Relaxed structures: Ni3In7 with Cu on 2 of 6 Ni sites and Pb on 6 of 14 In sites

The cell and atoms relaxed within their starting symmetry. The learned potential PET-MAD chose the sites of any additives.

The crystal (Cu2In8Ni4Pb6), relaxed in r2SCAN:
20
Lattice="8.2417 -0.0203 0.0757 -2.7652 7.7338 -0.0438 -2.6751 -3.8748 6.7662" pbc="T T T"
Ni 3.536 4.92 0.042
Pb -1.863 5.164 0.008
Pb 2.734 7.706 0.007
In 2.593 0.005 0.116
In -0.812 2.449 0.071
Ni 1.955 2.664 0.076
In 4.137 2.839 1.586
In 1.408 4.821 1.661
In 0.835 1.171 2.168
Pb 4.511 6.394 2.318
Ni 6.278 1.402 2.401
Ni 2.076 -1.312 2.472
In 4.137 0.072 3.271
Pb -1.312 3.918 3.291
Cu 3.724 -2.346 4.428
Cu 4.689 2.542 4.358
Pb 1.853 2.547 4.531
In -1.754 -2.627 4.76
In 1.418 -0.923 5.069
Pb -1.342 0.871 5.093
